Relaxed structures from a DFT study of these cases:
- an O vacancy near the interface of monoclinic HfO2(001) on amorphous SiO2
- an O vacancy with added 2 H near the interface of monoclinic HfO2(001) on amorphous SiO2

They can include metastable forms and reference structures, such as a clean host or a free molecule. Learned potentials proposed many of the starting structures, and made any amorphous part.

A periodic cell (H2Hf50O177Si39, charge +2), relaxed in r2SCAN:
268
Lattice="11.4649 0 0 0.1224 11.5557 0 0 0 26.6217" pbc="T T T"
O 10.322 1.92 0.045
O 2.883 8.64 0.078
O 7.929 8.839 0.117
O 1.143 6.77 0.192
O 3.371 11.393 0.157
O 6.453 4.231 0.281
O 9.73 5.358 0.451
O 0.602 9.344 0.514
O 7.363 0.303 0.644
O 5.441 7.018 0.735
Hf 5.593 11.401 0.731
Hf 3.543 6.769 0.945
Hf 9.973 9.021 0.976
H 0.446 11.279 0.97
Hf 0.606 2.342 1.09
Hf 8.018 4.523 1.311
Hf 9.05 0.774 1.4
Hf 5.063 3.369 1.38
Hf 0.146 5.631 1.55
Hf 2.481 10.024 1.539
O 0.957 0.182 1.56
O 3.71 4.862 1.724
Hf 6.826 7.968 1.661
O 8.37 2.678 1.884
O 5.875 9.714 1.902
O 10.646 7.378 2.007
H 2.862 2.464 2.287
O 10.136 10.691 2.396
O 5.5 1.542 2.453
O 0.931 3.809 2.461
O 7.79 6.191 2.465
O 3.318 8.354 2.557
O 10.863 1.74 2.711
O 8.617 8.668 2.725
O 3.919 10.98 2.72
O 6.393 4.038 2.842
O 1.733 6.291 2.783
O 3.38 2.757 3.066
O 10.282 5.088 3.149
O 8.142 0.535 3.301
O 1.293 9.767 3.258
O 5.891 7.554 3.489
Hf 7.181 2.277 3.75
Hf 2.589 4.686 3.71
Hf 9.505 6.982 3.725
Hf 0.301 11.546 3.698
Hf 4.875 9.324 3.759
Hf 4.044 0.97 4.082
Hf 10.868 3.359 4.142
Hf 1.783 7.963 4.149
Hf 8.671 10.28 4.121
Hf 6.344 5.692 4.21
O 1.956 0.77 4.309
O 8.898 3.01 4.535
O 4.342 5.294 4.463
O 6.666 10.008 4.475
O 11.257 7.534 4.56
O 1.322 3.648 5.042
O 10.566 10.551 5.044
O 5.904 1.286 5.079
O 8.242 5.926 5.118
O 3.668 8.248 5.157
O 11.183 1.463 5.322
O 4.386 10.742 5.321
O 6.637 3.763 5.395
O 2.09 6.075 5.383
O 8.977 8.38 5.372
O 3.611 2.111 5.796
O 10.52 4.397 5.928
O 1.375 8.98 5.91
O 8.3 11.277 5.942
O 5.963 6.582 6.05
Hf 1.615 1.735 6.267
Hf 6.31 10.94 6.339
Hf 8.507 4.041 6.382
Hf 3.939 6.337 6.402
Hf 10.865 8.6 6.37
Hf 9.921 0.413 6.746
Hf 5.342 2.742 6.747
Hf 0.783 5.058 6.803
Hf 7.72 7.33 6.821
Hf 3.123 9.643 6.768
O 2.178 11.458 7.008
O 9.001 2.232 7.149
O 4.402 4.528 7.149
O 6.733 9.1 7.103
O 11.348 6.852 7.241
O 10.9 10.259 7.637
O 6.225 1.028 7.675
O 1.664 3.332 7.667
O 8.595 5.632 7.776
O 4.017 7.932 7.764
O 0.121 1.273 7.936
O 4.795 10.497 7.922
O 7.027 3.602 8.006
O 2.461 5.894 8.03
O 9.367 8.173 8.029
O 8.847 0.069 8.525
O 4.255 2.396 8.502
O 2.021 9.289 8.495
O 11.17 4.69 8.606
O 6.683 7.013 8.684
Hf 7.926 1.859 8.94
Hf 1.101 11.108 8.888
Hf 3.338 4.195 8.993
Hf 5.68 8.786 8.968
Hf 10.242 6.5 9.098
Hf 4.712 0.581 9.306
Hf 0.167 2.878 9.384
Hf 9.395 9.81 9.383
Hf 7.11 5.188 9.476
Hf 2.507 7.541 9.482
O 2.717 0.233 9.661
O 7.401 9.527 9.721
O 9.652 2.419 9.879
O 5.104 4.854 9.873
O 0.546 7.074 9.928
O 11.282 10.126 10.198
O 6.602 0.828 10.265
O 2.034 3.166 10.283
O 8.988 5.363 10.408
O 4.45 7.718 10.393
O 0.472 0.983 10.54
O 5.144 10.22 10.514
O 7.352 3.276 10.554
O 2.847 5.594 10.641
O 9.707 7.916 10.716
O 4.324 1.622 11.057
O 2.129 8.82 11.105
O 8.981 10.941 11.137
O 11.267 3.85 11.26
Hf 2.32 1.199 11.54
O 6.726 6.087 11.516
Hf 9.23 3.602 11.627
Hf 7.07 10.451 11.619
Hf 4.715 5.892 11.663
Hf 0.127 8.232 11.728
Hf 6.139 2.179 11.823
Hf 10.765 11.529 11.846
Hf 3.876 9.449 11.92
Hf 1.558 4.586 12.056
O 3.039 11.127 12.336
Hf 8.417 7.012 12.407
O 7.526 8.739 12.358
O 5.015 3.841 12.507
O 1.477 6.859 12.58
O 11.005 9.818 12.701
O 9.648 1.648 12.804
O 2.547 2.879 12.84
O 7.227 0.651 12.887
O 4.021 7.681 13.004
O 0.721 0.648 13.136
O 7.617 3.054 13.068
O 9.36 4.924 13.109
O 5.467 10.493 13.09
O 10.49 7.057 13.168
O 3.29 5.372 13.292
O 4.779 1.573 13.599
Si 3.998 3.082 13.562
Si 2.724 6.87 13.614
Si 8.261 1.687 13.674
O 0.476 4.767 13.668
Si 10.593 5.578 13.965
Si 5.037 0.026 14.258
O 1.605 9.82 14.261
O 8.075 6.929 14.363
Si 0.851 11.293 14.472
O 10.793 11.043 15.025
O 3.869 3.48 15.073
O 2.295 7.403 15.079
O 3.927 11.005 15.082
O 8.212 1.655 15.292
O 6.145 0.236 15.396
Si 1.595 8.799 15.542
O 8.94 9.142 15.511
O 10.416 5.41 15.561
O 1.54 0.418 15.715
Si 8.216 7.693 15.768
O 11.502 8.652 15.924
Si 10.334 9.797 15.979
Si 6.89 1.377 16.254
Si 2.91 11.116 16.323
O 6.004 2.738 16.421
O 6.749 7.87 16.396
Si 4.607 3.579 16.499
O 2.422 9.599 16.696
O 4.766 5.162 16.761
O 9.033 6.947 16.979
Si 10.252 5.896 17.099
O 3.549 2.974 17.544
O 10.213 10.359 17.471
O 3.445 0.321 17.572
O 0.148 6.615 17.596
O 7.186 0.774 17.72
O 4.561 7.702 17.662
Si 6.075 8.303 17.786
Si 4.183 6.14 17.924
O 6.31 9.889 17.893
O 2.603 5.978 18.116
O 9.995 4.734 18.241
Si 3.096 1.686 18.389
O 1.517 1.691 18.693
Si 7.026 11.071 18.735
Si 1.204 6.388 18.793
Si 10.064 10.594 19.05
O 6.665 7.648 19.167
O 4.949 5.639 19.258
O 10.743 0.378 19.447
O 8.471 10.681 19.377
O 3.989 1.725 19.718
Si 10.697 4.4 19.699
O 1.385 7.734 19.652
Si 0.385 1.48 19.837
O 0.629 5.221 19.755
O 10.768 9.378 19.866
O 5.951 11.37 19.904
O 11.023 2.85 19.96
Si 6.134 6.396 20.041
O 7.348 5.384 20.327
Si 0.74 8.943 20.478
O 1.821 10.162 20.463
Si 4.828 0.781 20.714
O 9.771 4.827 20.966
O 1.179 1.042 21.208
O 5.476 6.802 21.484
O 3.676 0.013 21.6
O 5.851 1.698 21.558
Si 8.299 4.994 21.572
Si 2.19 11.279 21.591
O 5.171 4.168 22.031
O 0.518 8.526 22.042
O 7.707 3.611 22.253
Si 6.208 2.987 22.43
Si 5.03 5.692 22.567
O 8.265 6.224 22.667
O 1.686 10.659 23.033
O 3.543 5.846 23.127
Si 0.723 9.382 23.39
O 5.994 5.816 23.872
O 5.942 2.452 23.962
Si 7.369 6.626 23.967
O 10.757 9.853 23.978
O 9.965 0.735 24.294
O 1.73 4.598 24.313
O 7.032 8.179 24.272
O 11.107 3.04 24.358
O 8.223 10.411 24.539
Si 3.204 5.19 24.566
O 1.323 8.443 24.576
O 3.381 1.518 24.731
O 10.776 5.595 24.688
Si 9.751 10.783 24.798
Si 4.7 2.458 24.968
Si 0.316 4.376 24.966
Si 10.935 1.662 25.134
O 4.142 3.961 25.095
O 8.19 6.099 25.271
Si 7.213 9.41 25.313
O 0.942 1.092 25.645
O 3.359 6.264 25.709
Si 9.73 6.291 25.692
O 5.89 10.2 25.787
O 10.176 7.793 25.981
Si 2.579 1.216 26.142
Si 1.367 8.244 26.159
O 9.96 10.808 26.435
O 5.117 1.919 26.482
O 0.528 4.095 26.596

A periodic cell (H2Hf50O177Si39, charge +2), relaxed in r2SCAN:
268
Lattice="11.4649 0 0 0.1224 11.5557 0 0 0 26.6217" pbc="T T T"
O 10.454 2.002 0.06
O 2.855 8.58 0.059
O 7.949 8.869 0.147
O 3.391 11.328 0.138
O 1.069 6.74 0.188
O 6.279 4.195 0.287
O 9.818 5.229 0.478
O 0.586 9.328 0.51
O 7.388 0.327 0.605
O 5.453 7.024 0.691
Hf 5.611 11.411 0.717
Hf 3.568 6.765 0.93
Hf 9.953 9.043 0.989
H 0.471 11.248 0.964
Hf 0.717 2.245 1.142
Hf 7.885 4.519 1.223
Hf 9.058 0.811 1.397
Hf 4.915 3.27 1.458
Hf 2.496 9.984 1.542
O 0.98 0.146 1.562
O 3.611 4.853 1.66
Hf 0.111 5.705 1.656
Hf 6.813 7.981 1.678
O 8.37 2.714 1.835
O 5.858 9.731 1.894
O 10.625 7.416 2.048
O 5.523 1.46 2.403
O 0.889 3.816 2.374
O 7.79 6.178 2.424
O 10.13 10.694 2.394
O 3.334 8.327 2.541
O 10.894 1.707 2.716
O 8.591 8.68 2.734
O 3.876 10.97 2.74
O 6.354 4.026 2.822
O 1.729 6.282 2.807
O 3.511 2.825 3.128
O 8.148 0.558 3.273
O 10.323 5.141 3.251
O 1.292 9.737 3.256
O 5.893 7.565 3.482
Hf 7.159 2.288 3.739
Hf 2.626 4.594 3.674
Hf 0.295 11.511 3.715
Hf 9.469 7.002 3.768
Hf 4.855 9.352 3.77
Hf 3.981 1.06 4.022
Hf 10.85 3.349 4.143
Hf 8.65 10.301 4.122
Hf 6.322 5.688 4.205
Hf 1.778 7.929 4.167
O 1.923 0.786 4.3
O 4.323 5.349 4.441
O 8.878 3.014 4.52
O 6.654 10.02 4.465
O 11.234 7.548 4.575
O 5.87 1.315 5.049
O 1.306 3.624 5.008
O 8.224 5.931 5.12
O 10.547 10.536 5.052
O 3.654 8.25 5.15
O 11.151 1.449 5.325
O 4.374 10.735 5.334
O 6.619 3.775 5.387
O 2.071 6.067 5.404
O 8.952 8.391 5.384
O 3.584 2.063 5.85
O 10.512 4.359 5.949
O 1.363 8.969 5.921
O 8.277 11.305 5.924
O 5.949 6.583 6.045
Hf 1.589 1.733 6.274
Hf 6.273 10.958 6.328
Hf 8.489 4.045 6.383
Hf 3.917 6.345 6.398
Hf 10.852 8.605 6.381
Hf 5.316 2.743 6.736
Hf 9.899 0.417 6.75
Hf 0.772 5.061 6.798
Hf 7.694 7.34 6.828
Hf 3.112 9.653 6.762
O 2.136 11.449 7.005
O 8.976 2.233 7.146
O 4.374 4.527 7.131
O 6.715 9.118 7.101
O 11.326 6.848 7.242
O 10.881 10.265 7.646
O 6.207 1.036 7.664
O 1.649 3.337 7.663
O 8.58 5.637 7.774
O 4.004 7.94 7.761
O 0.1 1.28 7.944
O 4.776 10.509 7.93
O 7.012 3.611 8.002
O 2.447 5.902 8.038
O 9.352 8.178 8.038
O 8.823 0.071 8.527
O 4.261 2.416 8.52
O 2.012 9.298 8.504
O 11.162 4.698 8.617
O 6.667 7.023 8.684
Hf 7.908 1.867 8.938
Hf 1.087 11.111 8.893
Hf 3.325 4.204 8.992
Hf 5.662 8.8 8.967
Hf 10.231 6.503 9.102
Hf 4.697 0.591 9.308
Hf 0.154 2.884 9.386
Hf 9.38 9.816 9.388
Hf 7.098 5.195 9.472
Hf 2.494 7.548 9.48
O 2.702 0.251 9.66
O 7.388 9.525 9.73
O 9.636 2.429 9.875
O 5.092 4.874 9.864
O 0.532 7.085 9.93
O 11.268 10.129 10.205
O 6.59 0.834 10.263
O 2.024 3.172 10.286
O 8.975 5.367 10.41
O 4.437 7.728 10.393
O 0.459 0.988 10.548
O 5.132 10.228 10.517
O 7.336 3.285 10.552
O 2.835 5.599 10.644
O 9.694 7.917 10.728
O 4.314 1.621 11.069
O 2.116 8.825 11.112
O 8.971 10.944 11.144
O 11.257 3.852 11.266
Hf 2.309 1.208 11.546
O 6.717 6.097 11.517
Hf 9.219 3.609 11.625
Hf 7.059 10.452 11.624
Hf 4.706 5.903 11.658
Hf 0.117 8.235 11.734
Hf 6.129 2.184 11.822
Hf 3.862 9.457 11.921
Hf 10.757 11.53 11.853
Hf 1.55 4.59 12.058
O 3.025 11.134 12.339
Hf 8.41 7.016 12.41
O 7.519 8.744 12.373
O 5.009 3.849 12.497
O 1.468 6.862 12.583
O 11.001 9.821 12.711
O 9.641 1.651 12.803
O 7.217 0.656 12.889
O 2.543 2.888 12.852
O 4.013 7.689 13.007
O 0.713 0.655 13.146
O 7.609 3.059 13.066
O 9.355 4.924 13.113
O 5.457 10.504 13.091
O 10.484 7.058 13.179
O 3.285 5.379 13.289
O 4.775 1.588 13.613
Si 3.997 3.101 13.565
Si 2.717 6.874 13.613
Si 8.254 1.692 13.67
O 0.472 4.77 13.674
Si 10.586 5.576 13.972
Si 5.035 0.037 14.261
O 1.603 9.822 14.269
O 8.08 6.921 14.373
Si 0.851 11.297 14.479
O 10.795 11.048 15.036
O 3.9 3.53 15.072
O 2.291 7.401 15.082
O 3.928 11.012 15.088
O 8.213 1.66 15.289
O 6.145 0.237 15.399
Si 1.596 8.799 15.548
O 8.949 9.143 15.503
O 10.413 5.398 15.571
O 1.541 0.416 15.726
Si 8.235 7.692 15.771
O 11.505 8.656 15.944
Si 10.335 9.8 15.983
Si 6.896 1.376 16.254
Si 2.913 11.113 16.329
O 6.008 2.733 16.434
O 6.77 7.874 16.405
Si 4.619 3.583 16.509
O 2.432 9.593 16.7
O 4.803 5.152 16.825
O 9.066 6.963 16.987
Si 10.272 5.895 17.108
O 3.538 2.962 17.524
O 10.196 10.361 17.475
O 3.445 0.31 17.584
O 0.195 6.579 17.59
O 7.205 0.777 17.719
O 4.599 7.7 17.705
Si 6.109 8.311 17.797
O 6.318 9.899 17.904
Si 4.231 6.139 17.984
O 2.653 5.971 18.183
O 10 4.753 18.274
Si 3.094 1.684 18.385
O 1.517 1.687 18.698
Si 7.035 11.083 18.74
Si 1.23 6.373 18.81
Si 10.06 10.591 19.054
O 6.742 7.663 19.164
O 5.018 5.668 19.32
O 8.472 10.688 19.395
O 10.749 0.369 19.453
O 3.987 1.741 19.715
Si 10.716 4.396 19.719
O 1.374 7.723 19.67
Si 0.389 1.471 19.842
O 0.655 5.202 19.768
O 10.761 9.369 19.863
O 5.961 11.396 19.906
O 11.024 2.839 19.965
Si 6.228 6.428 20.064
O 7.44 5.42 20.369
Si 0.729 8.938 20.484
O 1.815 10.152 20.466
Si 4.825 0.795 20.71
O 9.83 4.812 21.024
O 1.179 1.03 21.216
O 5.615 6.856 21.521
O 3.679 0.009 21.585
O 5.827 1.724 21.566
Si 8.354 4.978 21.623
Si 2.196 11.267 21.592
O 5.214 4.215 22.039
O 0.491 8.533 22.05
O 7.731 3.589 22.258
Si 6.218 3 22.44
Si 5.115 5.743 22.572
O 8.332 6.154 22.781
O 1.709 10.638 23.035
O 3.623 5.992 23.085
Si 0.721 9.383 23.397
O 6.022 5.796 23.924
O 5.957 2.467 23.972
O 1.697 4.74 24.024
O 10.777 9.9 23.998
Si 7.414 6.566 24.062
O 9.931 0.782 24.342
O 11.191 2.995 24.306
O 7.115 8.126 24.338
Si 3.193 5.226 24.431
O 8.239 10.402 24.542
O 1.287 8.41 24.575
O 3.406 1.424 24.669
Si 0.351 4.393 24.744
O 10.728 5.545 24.671
Si 9.753 10.812 24.814
Si 4.67 2.436 24.926
O 4.013 3.906 24.898
Si 10.999 1.641 25.139
Si 7.24 9.404 25.331
O 8.179 5.998 25.404
O 0.965 0.97 25.577
O 3.248 6.133 25.722
Si 9.746 6.217 25.766
O 5.908 10.183 25.776
O 10.146 7.734 26.022
Si 2.605 1.143 26.089
Si 1.327 8.213 26.161
O 0.86 4.087 26.4
O 9.975 10.84 26.449
O 5.043 1.922 26.462
H 1.788 4.389 26.473

A periodic cell (H2Hf50O177Si39, charge +1, net moment 1 μB), relaxed in r2SCAN:
268
Lattice="11.4649 0 0 0.1224 11.5557 0 0 0 26.6217" pbc="T T T"
O 10.682 1.697 0.08
O 0.588 4.091 0.09
O 2.88 8.679 0.077
O 7.949 8.792 0.12
O 3.461 11.391 0.123
O 6.139 4.277 0.202
O 1.221 6.758 0.215
O 0.574 9.326 0.504
O 7.337 0.409 0.569
O 9.695 5.276 0.578
O 5.453 6.985 0.814
Hf 5.576 11.307 0.775
Hf 3.51 6.836 0.996
Hf 10.004 9.006 0.959
Hf 0.901 2.27 1.244
Hf 7.856 4.556 1.23
Hf 9.127 0.779 1.31
Hf 4.625 3.233 1.545
Hf 2.412 10.129 1.544
Hf 0.181 5.601 1.609
O 8.338 2.737 1.692
Hf 6.855 7.957 1.7
O 1.247 0.334 1.794
O 3.601 4.932 1.779
O 5.93 9.708 1.924
O 10.651 7.36 2
O 5.442 1.474 2.348
O 10.133 10.705 2.348
O 7.803 6.16 2.463
O 0.964 3.833 2.598
O 3.327 8.392 2.565
O 10.819 1.768 2.722
O 6.339 4.041 2.75
O 8.64 8.672 2.727
O 3.947 10.969 2.732
O 1.724 6.334 2.821
O 8.142 0.578 3.208
O 10.354 5.135 3.242
O 3.603 2.919 3.314
O 1.272 9.767 3.273
O 5.939 7.584 3.523
Hf 0.216 0.044 3.641
Hf 7.163 2.301 3.668
Hf 9.533 6.993 3.734
Hf 2.593 4.683 3.774
Hf 4.87 9.347 3.774
Hf 3.989 1.043 4.054
Hf 1.792 7.985 4.146
Hf 8.686 10.329 4.077
Hf 10.881 3.357 4.152
Hf 6.34 5.688 4.203
O 1.959 0.811 4.393
O 8.862 3.053 4.466
O 4.345 5.42 4.476
O 6.679 10.047 4.456
O 11.261 7.577 4.566
O 5.895 1.335 5.009
O 10.56 10.575 5.018
O 1.331 3.649 5.133
O 8.247 5.945 5.117
O 3.674 8.266 5.167
O 11.174 1.484 5.33
O 4.393 10.749 5.336
O 6.613 3.796 5.359
O 2.08 6.092 5.42
O 8.977 8.405 5.376
O 3.619 2.025 5.922
O 1.383 8.991 5.93
O 8.298 11.335 5.894
O 10.51 4.381 5.962
O 5.981 6.587 6.069
Hf 1.609 1.745 6.303
Hf 8.497 4.066 6.348
Hf 6.31 10.97 6.305
Hf 3.948 6.366 6.4
Hf 10.868 8.63 6.358
Hf 9.922 0.429 6.707
Hf 5.338 2.76 6.723
Hf 0.781 5.066 6.815
Hf 7.727 7.358 6.802
Hf 3.128 9.667 6.766
O 2.155 11.453 7.039
O 8.983 2.245 7.116
O 4.374 4.534 7.131
O 6.738 9.136 7.096
O 11.33 6.864 7.234
O 6.227 1.055 7.645
O 10.897 10.287 7.633
O 1.672 3.35 7.725
O 8.595 5.654 7.767
O 4.024 7.961 7.773
O 0.114 1.295 7.947
O 4.8 10.525 7.929
O 7.03 3.633 7.982
O 2.462 5.922 8.044
O 9.369 8.2 8.037
O 8.832 0.084 8.502
O 4.308 2.443 8.548
O 2.026 9.306 8.513
O 11.174 4.713 8.629
O 6.693 7.045 8.687
Hf 7.925 1.88 8.905
Hf 1.101 11.121 8.887
Hf 3.337 4.213 8.991
Hf 5.683 8.812 8.955
Hf 10.242 6.522 9.087
Hf 4.715 0.603 9.293
Hf 0.178 2.895 9.388
Hf 7.117 5.212 9.445
Hf 9.392 9.841 9.364
Hf 2.508 7.559 9.473
O 2.718 0.261 9.667
O 7.406 9.539 9.728
O 9.651 2.439 9.862
O 5.11 4.903 9.855
O 0.543 7.104 9.924
O 6.606 0.844 10.244
O 11.273 10.136 10.197
O 2.045 3.178 10.314
O 8.984 5.377 10.399
O 4.449 7.739 10.397
O 0.475 0.997 10.549
O 7.345 3.295 10.531
O 5.148 10.235 10.515
O 2.845 5.606 10.641
O 9.704 7.918 10.732
O 4.331 1.608 11.081
O 2.124 8.839 11.115
O 8.98 10.963 11.131
O 11.268 3.862 11.266
Hf 2.326 1.21 11.547
O 6.732 6.113 11.519
Hf 9.228 3.622 11.598
Hf 4.724 5.918 11.641
Hf 7.072 10.461 11.612
Hf 0.124 8.244 11.725
Hf 6.145 2.194 11.798
Hf 10.764 11.539 11.837
Hf 3.871 9.465 11.912
Hf 1.569 4.59 12.05
Hf 8.422 7.027 12.398
O 7.54 8.761 12.378
O 3.034 11.138 12.355
O 5.019 3.852 12.477
O 1.475 6.868 12.572
O 11.005 9.832 12.704
O 9.651 1.659 12.793
O 7.224 0.667 12.876
O 2.555 2.887 12.866
O 7.619 3.071 13.05
O 4.019 7.708 13.01
O 0.709 0.651 13.15
O 9.367 4.934 13.093
O 5.468 10.507 13.087
O 10.494 7.069 13.19
O 3.301 5.389 13.273
O 4.788 1.595 13.622
Si 4.019 3.107 13.555
Si 2.725 6.879 13.599
Si 8.262 1.703 13.651
O 0.488 4.777 13.67
Si 10.597 5.576 13.956
Si 5.038 0.039 14.252
O 1.598 9.805 14.263
O 8.069 6.911 14.367
Si 0.838 11.277 14.468
O 10.787 11.023 15.04
O 3.948 3.571 15.054
O 2.293 7.386 15.075
O 3.934 11.012 15.086
O 8.216 1.669 15.272
O 6.153 0.23 15.39
Si 1.593 8.779 15.537
O 8.936 9.117 15.516
O 10.4 5.369 15.552
O 1.529 0.394 15.718
Si 8.224 7.662 15.772
O 11.503 8.63 15.935
Si 10.33 9.77 15.98
Si 6.908 1.368 16.238
Si 2.904 11.095 16.315
O 6.012 2.715 16.449
O 6.767 7.82 16.433
Si 4.629 3.573 16.507
O 2.431 9.574 16.688
O 4.831 5.129 16.87
O 9.06 6.927 16.983
Si 10.261 5.855 17.088
O 3.514 2.94 17.478
O 10.197 10.321 17.475
O 3.419 0.289 17.582
O 0.181 6.541 17.57
O 7.235 0.759 17.697
O 4.575 7.69 17.689
Si 6.085 8.302 17.799
O 6.317 9.89 17.854
Si 4.216 6.131 17.989
O 9.991 4.705 18.247
O 2.637 5.941 18.15
Si 3.063 1.675 18.356
O 1.486 1.691 18.67
Si 7.037 11.063 18.704
Si 1.215 6.331 18.788
Si 10.052 10.553 19.051
O 6.664 7.708 19.216
O 10.734 0.338 19.438
O 4.964 5.699 19.36
O 8.459 10.654 19.38
O 3.963 1.739 19.682
Si 10.699 4.361 19.699
O 0.649 5.15 19.738
O 1.353 7.677 19.651
Si 0.371 1.444 19.826
O 5.943 11.38 19.848
O 10.74 9.331 19.866
O 10.991 2.805 19.967
Si 6.165 6.462 20.113
O 7.404 5.474 20.377
O 1.796 10.11 20.403
Si 0.715 8.892 20.475
Si 4.803 0.771 20.654
O 9.8 4.817 20.978
O 1.181 0.988 21.177
O 5.813 1.703 21.501
Si 2.187 11.212 21.539
O 3.794 11.522 21.52
Si 8.336 4.984 21.6
O 5.546 6.843 21.583
O 5.181 4.202 21.977
O 0.499 8.476 22.035
O 7.71 3.574 22.182
Si 6.199 2.995 22.347
Si 5.043 5.694 22.601
O 8.311 6.121 22.793
O 1.725 10.559 22.96
O 3.553 5.87 23.134
Si 0.712 9.346 23.386
O 5.924 2.488 23.885
O 6 5.709 23.933
O 10.737 9.844 23.928
Si 7.381 6.524 24.066
O 9.946 0.737 24.348
O 7.056 8.072 24.331
O 1.639 4.84 24.377
O 11.493 2.812 24.456
O 8.195 10.34 24.47
O 3.429 1.368 24.624
Si 3.163 5.248 24.58
O 1.295 8.412 24.582
Si 4.615 2.421 24.803
O 10.601 5.281 24.776
Si 9.714 10.763 24.757
O 4.02 3.894 24.976
Si 11.186 1.392 25.148
Si 0.349 4.257 25.09
O 1.033 0.413 25.214
Si 7.231 9.355 25.326
O 8.108 5.946 25.429
O 3.524 6.238 25.747
Si 9.7 6.143 25.789
O 5.905 10.125 25.801
Si 2.431 1.025 25.944
O 10.159 7.65 25.981
H 5.832 4.82 26.081
Si 1.377 8.245 26.176
O 5.293 1.916 26.304
H 6.272 1.958 26.291
O 9.861 10.738 26.392
